Relaxed structures from a DFT study of a regular Al-O bond near the interface of amorphous Al2O3 on amorphous InGa3Zn2O8

They can include metastable forms and reference structures, such as a clean host or a free molecule. Learned potentials proposed many of the starting structures, and made any amorphous part.

A reaction's end (Al52Ga30H2In10O158Zn20), relaxed in r2SCAN:
272
Lattice="11 0 0 0 11 0 0 0 25.3497" pbc="T T T"
Ga 8.34 3.909 0.215
O 7.824 9.388 0.266
O 0.261 9.919 0.294
H 9.304 0.594 0.43
In 2.501 3.897 0.447
Zn 7.13 0.249 0.481
Zn 3.599 0.667 0.665
O 5.585 7.193 0.727
H 9.204 1.228 0.825
Ga 5.527 5.236 0.961
Ga 3.421 7.345 1.004
Ga 9.557 9.075 0.992
O 3.67 5.469 1.141
O 8.913 5.476 1.122
O 5.793 3.178 1.198
In 10.965 6.17 1.227
O 1.498 7.724 1.187
O 8.993 2.87 1.626
O 3.014 2.28 1.665
O 3.315 10.091 1.717
O 0.429 0.967 1.837
Zn 10.944 2.84 1.756
Zn 1.456 9.696 1.906
O 6.283 0.342 2.203
O 0.799 4.461 2.32
O 9.887 7.721 2.342
O 9.077 10.347 2.347
Ga 6.057 2.094 2.624
O 5.993 5.492 2.794
Zn 8.302 6.385 2.771
O 3.919 7.806 2.787
O 7.25 7.974 3.084
Ga 10.356 0.314 3.227
Zn 8.677 3.677 3.302
Ga 5.616 7.274 3.329
Ga 2.832 1.991 3.448
Ga 3.871 9.843 3.449
In 7.32 9.991 3.488
O 0.464 9.775 3.642
O 4.659 2.529 3.865
Zn 4.779 4.562 3.92
O 0.975 6.7 3.903
O 7.295 2.43 3.951
Ga 10.726 8.045 3.972
O 2.893 0.328 4.131
Ga 1.28 4.803 4.08
O 10.027 1.812 4.309
O 8.713 5.236 4.325
Zn 2.808 7.129 4.362
O 5.442 9.753 4.395
O 1.766 2.937 4.564
O 3.119 5.197 4.697
O 8.629 10.668 5.016
O 2.993 8.903 5.059
Ga 8.316 1.505 5.238
O 5.176 7.206 5.164
Zn 1.657 10.33 5.167
Ga 5.479 2.438 5.575
O 5.906 4.246 5.63
O 10.034 7.979 5.644
O 0.525 4.678 5.825
Zn 10.71 2.888 5.871
Ga 4.663 8.845 5.985
O 6.651 1.159 6.149
In 7.811 4.979 6.238
Zn 4.805 5.85 6.416
O 8.767 2.854 6.517
In 2.443 3.855 6.536
Zn 10.756 6.312 6.597
O 4.035 2.42 6.742
In 9.12 9.538 6.725
O 0.571 10.281 6.703
O 4.551 10.44 7.004
O 7.075 9.143 7.219
O 0.96 2.446 7.449
Ga 6.327 10.807 7.41
O 9.205 5.72 7.505
O 1.363 7.034 7.453
O 6.318 6.002 7.655
Zn 1.508 0.577 7.769
O 3.649 5.078 7.755
O 4.228 8.034 7.794
Ga 0.873 8.722 7.77
O 8.833 0.226 8.118
Ga 4.439 1.907 8.456
In 8.037 2.21 8.496
O 10.135 8.807 8.472
O 6.122 1.162 8.723
Zn 2.894 6.696 8.711
Ga 3.867 9.772 8.679
In 6.184 7.812 8.791
O 3.143 0.723 8.895
Ga 5.448 4.82 8.944
O 2.036 9.508 8.911
O 7.13 3.993 9.086
Ga 0.373 2.732 9.217
Zn 8.782 5.125 9.273
O 9.655 3.217 9.546
O 5.494 9.697 9.641
O 0.248 0.87 9.722
O 4.503 3.286 9.665
O 1.615 3.954 9.824
Ga 9.58 10.947 9.824
Ga 9.521 7.898 9.934
O 4.864 6.29 9.965
O 7.794 7.313 9.985
Zn 1.908 0.029 10.365
O 10.073 6.222 10.396
Zn 6.293 0.237 10.58
O 8.201 1.016 10.59
O 2.118 6.922 10.622
Ga 3.084 3.342 10.822
O 9.802 9.475 10.995
In 0.76 5.392 11.201
O 3.011 9.803 11.316
O 2.447 1.746 11.501
In 9.156 2.609 11.682
Zn 7.853 6.314 11.74
Ga 4.439 6.366 11.764
Ga 2.203 8.295 11.887
O 3.53 4.673 12.039
O 5.309 1.039 12.056
O 0.002 3.536 12.07
O 8.196 4.464 12.136
O 6.085 6.905 12.409
Zn 3.668 0.178 12.518
O 10.282 1.053 12.808
Ga 1.057 1.554 12.766
Ga 9.861 9.117 12.853
O 3.5 7.477 12.971
O 8.514 7.841 12.972
O 0.64 8.344 12.991
O 0.676 5.659 13.303
Ga 6.185 1.876 13.398
O 1.957 0.058 13.478
Ga 6.749 8.246 13.531
O 8.029 2.122 13.623
O 5.985 3.686 13.672
Al 0.16 4.074 13.844
Zn 4.102 4.134 13.765
Al 7.827 4.1 13.827
O 6.581 10.043 13.762
O 1.374 2.791 14.034
Al 0.727 7.084 14.277
O 9.72 10.029 14.446
Ga 9.452 0.947 14.576
O 9.539 4.039 14.588
O 7.504 5.617 14.788
Al 3.764 7.519 14.804
O 4.212 5.717 15.005
O 5.525 1.37 15.11
O 5.78 7.627 15.084
O 3.405 9.322 15.078
Al 2.033 10.486 15.115
O 2.116 6.842 15.278
O 10.358 7.296 15.333
Al 6.492 10.853 15.297
O 3.317 3.445 15.51
Al 5.885 5.803 15.617
Al 8.796 6.506 15.71
Al 1.515 2.524 15.806
O 8.079 0.387 15.902
O 10.566 1.92 15.879
O 0.85 4.314 15.861
Al 2.554 5.155 15.85
O 2.334 0.961 16.03
Al 9.981 9.007 15.957
O 0.721 9.665 16.022
O 8.292 8.223 16.081
Al 4.825 2.711 16.156
Al 9.854 3.585 16.371
O 5.852 4.14 16.476
O 5.777 9.82 16.508
Al 6.622 8.228 16.73
Al 4.111 9.377 16.722
O 8.154 2.893 16.95
O 9.04 5.205 16.926
O 4.113 7.666 17.016
O 6.726 6.388 17.176
Al 7.37 4.444 17.358
Al 8.039 1.23 17.463
O 2.655 5.319 17.599
O 2.969 10.214 17.647
O 4.388 1.963 17.652
O 1.633 2.59 17.752
Al 1.218 9.642 17.75
Al 2.765 1.044 17.896
Al 2.941 6.994 18.142
O 10.264 9.139 18.072
O 10.409 3.496 18.183
O 1.481 7.978 18.224
O 6.614 0.639 18.324
Al 1.274 4.358 18.329
O 9.444 0.836 18.465
Al 0.007 1.824 18.505
O 6.93 8.564 18.457
O 0.986 0.236 18.55
O 0.207 5.757 18.572
Al 9.551 5.087 18.94
Al 7.333 6.861 18.924
Al 10.838 7.46 18.942
O 7.595 4.807 19.081
O 9.08 6.896 19.076
Al 5.214 1.581 19.202
Al 9.536 10.265 19.319
Al 6.462 10.089 19.375
O 4.811 9.375 19.648
O 3.474 0.96 19.661
O 3.538 6.818 19.776
O 6.033 2.946 20.11
O 1.956 4.264 20.062
O 6.047 6.474 20.092
O 0.55 1.915 20.222
O 8.047 10.098 20.215
Al 1.077 0.167 20.441
Al 6.225 4.73 20.517
O 5.801 0.493 20.619
Al 4.985 7.856 20.639
O 2.185 9.746 20.558
O 9.871 4.731 20.666
O 0.269 7.517 20.667
O 10.534 10.331 20.736
Al 3.85 10.489 20.656
Al 3.013 5.512 20.816
Al 1.368 3.046 21.233
O 4.443 4.624 21.387
Al 6.644 1.861 21.459
Al 0.116 5.855 21.533
Al 1.807 8.169 21.526
O 6.32 8.624 21.624
O 8.32 2.376 21.94
O 1.873 6.261 21.929
O 3.666 8.22 21.886
Al 7.702 9.585 21.88
O 7.262 4.901 22.027
Al 8.956 4.24 22.137
O 1.115 0.408 22.23
O 2.749 2.471 22.244
O 0.47 3.972 22.399
O 3.987 10.949 22.467
Al 10.71 10.199 22.556
Al 4.188 3.412 22.655
O 9.184 9.059 22.7
O 5.671 2.464 22.823
O 9.849 6.051 22.767
O 7.196 0.106 22.853
Al 2.554 0.845 23.03
O 0.895 8.848 23.033
Al 8.533 1.399 23.432
Al 6.638 5.787 23.438
O 5.063 6.405 23.426
Al 4.269 7.922 23.488
Al 5.458 10.793 23.459
Al 9.314 7.492 23.554
O 10.045 0.498 23.756
O 9.308 3.768 23.933
O 7.641 7.129 24.046
Al 0.074 3.943 24.08
O 5.446 9.156 24.15
O 4.081 3.467 24.424
O 2.943 8.036 24.641
O 2.153 0.574 24.691
Al 5.76 2.641 24.74
O 7.541 1.99 24.804
O 6.658 4.596 24.816
Al 1.109 8.413 24.785
O 5.242 0.828 24.905
O 0.959 5.151 24.992
O 10.317 7.728 25.002
O 0.519 2.582 25.122
Al 6.633 8.194 25.076
Al 0.441 0.751 25.259

A reaction's end (Al52Ga30H2In10O158Zn20), relaxed in r2SCAN:
272
Lattice="11 0 0 0 11 0 0 0 25.3497" pbc="T T T"
H 9.893 0.769 0.216
Ga 8.345 3.866 0.172
Al 0.685 0.786 0.333
O 7.974 9.333 0.321
O 0.402 9.909 0.396
In 2.527 3.897 0.476
Zn 3.686 0.63 0.709
O 5.631 7.214 0.769
Zn 8.193 0.805 0.973
Ga 5.569 5.23 0.965
Ga 3.511 7.332 1.003
Ga 9.654 9.071 0.989
O 5.82 3.198 1.206
O 8.989 5.356 1.181
O 3.716 5.461 1.176
In 0.005 6.151 1.209
O 1.566 7.653 1.195
O 8.911 2.732 1.618
O 3.066 2.266 1.671
Zn 10.858 2.87 1.837
O 3.328 10.097 1.788
Zn 1.53 9.482 2.023
O 6.547 0.423 2.064
O 0.608 1.066 2.138
O 0.799 4.46 2.343
O 9.187 10.504 2.274
O 9.938 7.726 2.353
Ga 6.027 2.066 2.608
O 6.041 5.481 2.804
Zn 8.345 6.373 2.764
O 3.963 7.802 2.804
O 7.316 7.966 3.108
Zn 8.602 3.655 3.284
Ga 5.669 7.267 3.32
Ga 10.425 0.3 3.395
Ga 2.773 1.945 3.432
In 7.367 9.999 3.377
Ga 3.906 9.848 3.506
O 0.488 9.722 3.708
O 4.646 2.487 3.853
Zn 4.798 4.524 3.89
O 1.028 6.704 3.94
O 7.258 2.412 3.981
Ga 10.736 7.993 4.016
Ga 1.308 4.805 4.094
O 2.92 0.322 4.203
O 8.731 5.206 4.314
O 10.016 1.854 4.363
Zn 2.87 7.124 4.38
O 5.521 9.793 4.361
O 1.781 2.946 4.567
O 3.161 5.194 4.7
O 8.705 10.657 4.943
O 3.088 8.891 5.09
O 5.264 7.209 5.167
Zn 1.724 10.277 5.231
Ga 8.309 1.494 5.257
Ga 5.5 2.4 5.551
O 5.902 4.223 5.62
O 10.008 7.93 5.666
O 0.548 4.687 5.84
Zn 10.675 2.94 5.91
Ga 4.804 8.854 5.991
O 6.673 1.126 6.174
In 7.796 4.978 6.221
Zn 4.801 5.835 6.385
O 8.742 2.857 6.544
In 2.461 3.827 6.527
Zn 10.757 6.285 6.645
O 4.052 2.407 6.725
In 9.073 9.499 6.69
O 0.557 10.264 6.706
O 4.593 10.445 7.001
O 7.02 9.095 7.144
O 0.949 2.451 7.45
O 9.186 5.697 7.507
O 1.338 7.038 7.493
Ga 6.37 10.796 7.488
O 6.307 5.975 7.647
O 3.645 5.077 7.74
Zn 1.476 0.581 7.762
O 4.239 8.031 7.792
Ga 0.842 8.725 7.801
O 8.706 0.175 8.1
Ga 4.421 1.896 8.441
In 8.008 2.227 8.507
O 10.093 8.841 8.483
Ga 3.867 9.768 8.643
O 6.106 1.189 8.748
Zn 2.899 6.697 8.704
In 6.169 7.782 8.788
O 3.126 0.707 8.87
Ga 5.424 4.806 8.935
O 2.038 9.486 8.919
O 7.106 3.997 9.141
Ga 0.355 2.725 9.216
Zn 8.751 5.132 9.284
O 9.639 3.211 9.545
O 4.467 3.277 9.649
O 5.528 9.718 9.588
O 0.217 0.839 9.67
O 1.593 3.949 9.821
Ga 9.546 10.916 9.787
Ga 9.504 7.893 9.943
O 4.847 6.282 9.956
O 7.784 7.286 9.976
Zn 1.897 0.014 10.346
O 10.084 6.223 10.369
Zn 6.283 0.248 10.588
O 8.196 1.01 10.575
O 2.138 6.91 10.637
Ga 3.06 3.33 10.815
O 9.772 9.469 10.996
In 0.755 5.39 11.2
O 3.011 9.798 11.312
O 2.41 1.73 11.476
In 9.139 2.605 11.677
Zn 7.805 6.306 11.743
Ga 4.391 6.367 11.749
Ga 2.189 8.299 11.89
O 3.506 4.662 12.032
O 5.286 1.045 12.052
O 10.982 3.535 12.066
O 8.178 4.464 12.135
O 6.043 6.915 12.393
Zn 3.651 0.174 12.514
O 10.262 1.047 12.802
Ga 1.035 1.545 12.76
Ga 9.834 9.111 12.854
O 3.473 7.471 12.979
O 8.483 7.836 12.963
O 0.618 8.34 12.982
O 0.665 5.654 13.298
Ga 6.165 1.878 13.394
O 1.939 0.049 13.465
Ga 6.719 8.243 13.527
O 8.01 2.121 13.612
O 5.965 3.686 13.676
Al 0.143 4.072 13.841
Zn 4.081 4.139 13.759
Al 7.81 4.098 13.825
O 6.553 10.041 13.756
O 1.356 2.784 14.023
Al 0.711 7.081 14.271
O 9.697 10.024 14.445
Ga 9.433 0.942 14.57
O 9.519 4.044 14.583
O 7.48 5.613 14.784
Al 3.744 7.512 14.807
O 4.193 5.712 15.008
O 5.503 1.367 15.1
O 5.758 7.622 15.083
O 3.391 9.318 15.069
Al 2.014 10.476 15.102
O 2.094 6.837 15.281
O 10.338 7.289 15.32
Al 6.47 10.851 15.292
O 3.293 3.443 15.499
Al 5.865 5.798 15.62
Al 8.779 6.497 15.698
Al 1.485 2.518 15.797
O 0.824 4.309 15.845
Al 2.529 5.149 15.848
O 8.057 0.39 15.892
O 10.542 1.921 15.866
O 2.296 0.953 16.016
Al 9.962 8.997 15.958
O 0.706 9.649 16.002
Al 4.803 2.713 16.139
O 8.271 8.214 16.065
Al 9.838 3.59 16.369
O 5.832 4.136 16.484
O 5.759 9.816 16.505
Al 6.61 8.224 16.723
Al 4.093 9.37 16.714
O 8.138 2.898 16.941
O 9.025 5.208 16.924
O 4.09 7.66 17.014
O 6.711 6.387 17.177
Al 8.024 1.236 17.45
Al 7.356 4.446 17.365
O 4.341 1.943 17.616
O 2.634 5.313 17.598
O 2.948 10.205 17.633
O 1.605 2.588 17.744
Al 1.195 9.637 17.731
Al 2.722 1.031 17.877
O 10.232 9.131 18.034
Al 2.914 6.99 18.139
O 10.387 3.489 18.189
O 1.455 7.978 18.216
O 6.593 0.653 18.304
Al 1.262 4.348 18.342
O 6.937 8.574 18.445
O 0.973 0.233 18.53
O 9.424 0.832 18.456
Al 10.989 1.819 18.517
O 0.195 5.748 18.575
Al 7.325 6.865 18.921
Al 10.829 7.452 18.949
Al 9.54 5.08 18.956
O 7.596 4.805 19.089
O 9.072 6.895 19.092
Al 5.156 1.589 19.156
Al 6.449 10.102 19.348
Al 9.504 10.251 19.289
O 3.42 0.962 19.646
O 4.815 9.376 19.656
O 3.492 6.827 19.781
O 5.945 2.982 20.047
O 6.005 6.467 20.044
O 1.952 4.246 20.067
O 0.551 1.895 20.232
O 8.022 10.115 20.223
Al 1.107 0.154 20.429
Al 6.195 4.749 20.518
O 5.729 0.518 20.574
Al 4.972 7.85 20.634
O 2.214 9.736 20.567
O 9.885 4.721 20.679
O 0.284 7.503 20.669
O 10.565 10.278 20.654
Al 3.873 10.515 20.669
Al 2.998 5.505 20.82
Al 1.378 3.023 21.246
Al 6.532 1.913 21.385
O 4.425 4.636 21.404
Al 1.842 8.144 21.52
Al 0.122 5.846 21.553
O 6.323 8.549 21.629
O 8.204 2.434 21.854
O 1.872 6.246 21.946
O 3.682 8.188 21.903
Al 7.669 9.557 21.883
O 7.247 4.95 22.022
Al 8.938 4.282 22.143
O 1.096 0.359 22.248
O 2.749 2.438 22.273
O 0.504 3.951 22.423
Al 10.707 10.093 22.435
O 3.982 10.92 22.493
O 9.181 8.992 22.641
Al 4.166 3.431 22.684
O 7.088 0.093 22.799
O 5.664 2.505 22.811
O 9.835 6.041 22.768
O 0.913 8.821 23.028
Al 2.537 0.804 23.071
Al 8.285 1.409 23.286
O 9.765 0.443 23.353
Al 6.64 5.817 23.457
O 5.053 6.39 23.481
Al 4.326 7.938 23.5
Al 9.324 7.479 23.577
Al 5.437 10.806 23.554
O 9.347 3.76 23.918
Al 0.113 3.886 24.105
O 7.658 7.132 24.084
O 5.498 9.156 24.188
H 9.902 0.436 24.358
O 4.094 3.528 24.441
O 3.001 8.075 24.664
O 2.192 0.571 24.757
O 7.564 2.028 24.783
Al 5.731 2.621 24.765
O 6.697 4.622 24.828
Al 1.179 8.417 24.788
O 5.133 0.918 24.865
O 0.984 5.133 24.985
O 10.397 7.73 24.992
Al 6.712 8.249 25.146
O 0.592 2.584 25.241

A reaction's end (Al52Ga30H2In10O158Zn20), relaxed in HSE06:
272
Lattice="11 0 0 0 11 0 0 0 25.3497" pbc="T T T"
Ga 8.347 3.932 0.202
O 7.826 9.38 0.259
O 0.258 9.916 0.285
H 9.295 0.594 0.44
In 2.523 3.898 0.415
Zn 7.117 0.239 0.47
Zn 3.585 0.677 0.654
O 5.586 7.196 0.687
H 9.186 1.243 0.809
Ga 5.533 5.248 0.944
Ga 3.432 7.343 0.975
Ga 9.556 9.073 0.985
O 3.677 5.471 1.1
O 8.92 5.491 1.111
O 5.797 3.176 1.186
In 10.965 6.173 1.212
O 1.504 7.715 1.161
O 9.002 2.893 1.602
O 2.998 2.3 1.659
Zn 10.956 2.857 1.71
O 3.308 10.116 1.731
O 0.417 0.978 1.807
Zn 1.457 9.687 1.887
O 6.299 0.349 2.205
O 0.763 4.484 2.333
O 9.902 7.725 2.336
O 9.082 10.34 2.348
Ga 6.069 2.099 2.615
O 5.979 5.508 2.772
Zn 8.31 6.399 2.767
O 3.931 7.811 2.751
O 7.246 7.983 3.07
Ga 10.362 0.328 3.196
Zn 8.675 3.672 3.29
Ga 5.616 7.286 3.319
Ga 2.842 2.008 3.445
Ga 3.875 9.87 3.449
In 7.324 9.991 3.48
O 0.465 9.79 3.627
O 7.305 2.425 3.941
O 4.671 2.538 3.853
Zn 4.788 4.572 3.917
O 0.975 6.719 3.917
Ga 10.729 8.062 3.968
O 2.902 0.351 4.136
Ga 1.28 4.819 4.077
O 10.028 1.787 4.319
O 8.687 5.234 4.315
Zn 2.82 7.136 4.314
O 5.448 9.741 4.379
O 1.78 2.956 4.557
O 3.12 5.206 4.68
O 3.003 8.911 5.025
O 8.585 10.659 5.035
O 5.165 7.204 5.147
Ga 8.311 1.5 5.235
Zn 1.659 10.324 5.151
Ga 5.469 2.448 5.572
O 5.908 4.249 5.625
O 10.034 8.007 5.638
O 0.529 4.684 5.817
Zn 10.699 2.902 5.879
Ga 4.655 8.84 5.967
O 6.639 1.173 6.145
In 7.807 4.969 6.223
Zn 4.807 5.858 6.423
O 8.758 2.846 6.514
In 2.441 3.862 6.519
Zn 10.756 6.327 6.59
O 4.035 2.434 6.742
In 9.109 9.54 6.733
O 0.614 10.286 6.717
O 4.554 10.429 6.989
O 7.082 9.157 7.248
Ga 6.321 10.814 7.391
O 0.96 2.478 7.462
O 9.197 5.707 7.476
O 1.336 7.054 7.484
O 3.629 5.08 7.741
O 6.313 5.999 7.661
Zn 1.496 0.609 7.778
O 4.236 8.031 7.773
Ga 0.872 8.745 7.8
O 8.848 0.24 8.123
Ga 4.438 1.908 8.451
In 8.04 2.207 8.5
O 10.126 8.823 8.479
O 6.119 1.156 8.715
Zn 2.88 6.693 8.708
Ga 3.872 9.765 8.658
In 6.176 7.812 8.791
O 3.147 0.716 8.879
Ga 5.448 4.821 8.949
O 2.059 9.483 8.944
O 7.124 3.983 9.072
Ga 0.371 2.74 9.232
Zn 8.784 5.125 9.249
O 9.651 3.212 9.549
O 5.476 9.688 9.642
O 0.261 0.871 9.714
O 4.484 3.289 9.653
Ga 9.589 10.956 9.828
O 1.602 3.955 9.863
Ga 9.504 7.907 9.935
O 4.862 6.287 9.968
O 7.787 7.302 9.976
Zn 1.937 0.033 10.367
O 10.073 6.235 10.381
Zn 6.286 0.239 10.578
O 8.211 1.024 10.592
O 2.127 6.901 10.657
Ga 3.082 3.344 10.835
O 9.786 9.477 11.001
In 0.735 5.402 11.21
O 2.986 9.799 11.365
O 2.443 1.748 11.518
In 9.151 2.611 11.693
Zn 7.829 6.316 11.752
Ga 4.425 6.366 11.766
Ga 2.201 8.28 11.914
O 3.566 4.658 12.048
O 5.323 1.027 12.08
O 10.977 3.555 12.071
O 8.185 4.458 12.152
O 6.066 6.918 12.413
Zn 3.682 0.155 12.547
O 10.297 1.074 12.826
Ga 1.075 1.544 12.802
Ga 9.853 9.101 12.859
O 3.494 7.462 12.995
O 8.495 7.847 12.974
O 0.627 8.326 13.001
O 0.667 5.651 13.312
Ga 6.196 1.863 13.422
O 1.974 0.069 13.522
Ga 6.735 8.244 13.546
O 8.038 2.113 13.628
O 5.998 3.668 13.705
Al 0.138 4.068 13.83
Zn 4.124 4.142 13.783
Al 7.828 4.094 13.842
O 6.567 10.036 13.791
O 1.36 2.808 14.05
Al 0.72 7.07 14.29
O 9.719 10.028 14.444
Ga 9.453 0.948 14.582
O 9.538 4.037 14.603
O 7.505 5.61 14.806
Al 3.756 7.507 14.832
O 4.215 5.712 15.03
O 5.529 1.363 15.129
O 5.784 7.618 15.102
O 3.403 9.311 15.095
Al 2.039 10.482 15.151
O 2.108 6.82 15.287
O 10.347 7.291 15.335
Al 6.491 10.845 15.323
O 3.32 3.441 15.518
Al 5.888 5.798 15.635
Al 8.786 6.503 15.733
Al 1.502 2.525 15.822
O 8.081 0.386 15.91
O 10.563 1.919 15.884
O 0.852 4.304 15.912
Al 2.555 5.141 15.867
Al 9.98 9.003 15.948
O 2.325 0.967 16.048
O 0.712 9.66 16.032
O 8.296 8.224 16.097
Al 4.825 2.709 16.171
Al 9.862 3.582 16.383
O 5.854 4.137 16.495
O 5.774 9.808 16.526
Al 6.627 8.222 16.743
Al 4.109 9.364 16.738
O 9.044 5.198 16.938
O 8.16 2.889 16.961
O 4.1 7.653 17.014
O 6.738 6.384 17.183
Al 7.378 4.437 17.365
Al 8.044 1.227 17.471
O 2.656 5.314 17.612
O 2.953 10.209 17.636
O 4.387 1.955 17.662
O 1.63 2.581 17.769
Al 1.206 9.634 17.761
Al 2.763 1.039 17.904
Al 2.933 6.986 18.146
O 10.27 9.133 18.087
O 10.41 3.493 18.195
O 1.478 7.973 18.232
O 6.62 0.632 18.33
Al 1.263 4.354 18.317
O 9.452 0.836 18.465
Al 0.013 1.823 18.514
O 6.923 8.548 18.47
O 0.983 0.23 18.561
O 0.204 5.754 18.577
Al 9.552 5.086 18.945
Al 7.334 6.848 18.933
Al 10.835 7.456 18.949
O 7.593 4.805 19.086
O 9.08 6.888 19.08
Al 5.218 1.564 19.205
Al 9.548 10.269 19.319
Al 6.463 10.077 19.389
O 4.802 9.375 19.632
O 3.48 0.942 19.661
O 3.545 6.813 19.773
O 6.035 2.937 20.111
O 1.952 4.268 20.058
O 6.048 6.464 20.099
O 0.555 1.91 20.229
O 8.059 10.1 20.206
Al 1.075 0.164 20.445
Al 6.224 4.721 20.518
O 5.812 0.486 20.62
Al 4.987 7.855 20.625
O 2.175 9.74 20.558
O 9.87 4.726 20.669
O 0.268 7.508 20.67
O 10.533 10.332 20.741
Al 3.839 10.469 20.653
Al 3.016 5.508 20.809
Al 1.373 3.05 21.225
O 4.441 4.611 21.381
Al 6.653 1.855 21.453
Al 0.124 5.845 21.529
Al 1.803 8.163 21.522
O 6.322 8.648 21.584
O 8.322 2.377 21.94
O 1.881 6.264 21.92
O 3.668 8.233 21.87
Al 7.709 9.592 21.868
O 7.26 4.895 22.026
Al 8.953 4.242 22.134
O 1.111 0.4 22.231
O 2.747 2.465 22.238
O 0.485 3.984 22.391
O 3.984 10.95 22.457
Al 4.195 3.392 22.639
Al 10.71 10.195 22.555
O 9.183 9.059 22.692
O 7.205 0.108 22.843
O 5.673 2.444 22.816
O 9.858 6.05 22.763
Al 2.551 0.84 23.02
O 0.891 8.841 23.028
Al 8.534 1.399 23.428
Al 6.638 5.793 23.427
O 5.073 6.427 23.393
Al 5.463 10.809 23.436
Al 9.323 7.493 23.54
Al 4.276 7.939 23.471
O 10.042 0.495 23.755
O 9.314 3.773 23.924
O 7.647 7.134 24.02
Al 0.078 3.943 24.065
O 5.459 9.168 24.122
O 4.091 3.459 24.405
O 2.952 8.051 24.627
O 2.149 0.572 24.679
Al 5.766 2.633 24.732
O 7.54 1.989 24.792
O 6.663 4.608 24.81
Al 1.11 8.414 24.775
O 5.242 0.823 24.897
O 0.963 5.13 25
O 10.319 7.73 24.992
Al 6.638 8.197 25.046
O 0.523 2.577 25.092
Al 0.434 0.749 25.238
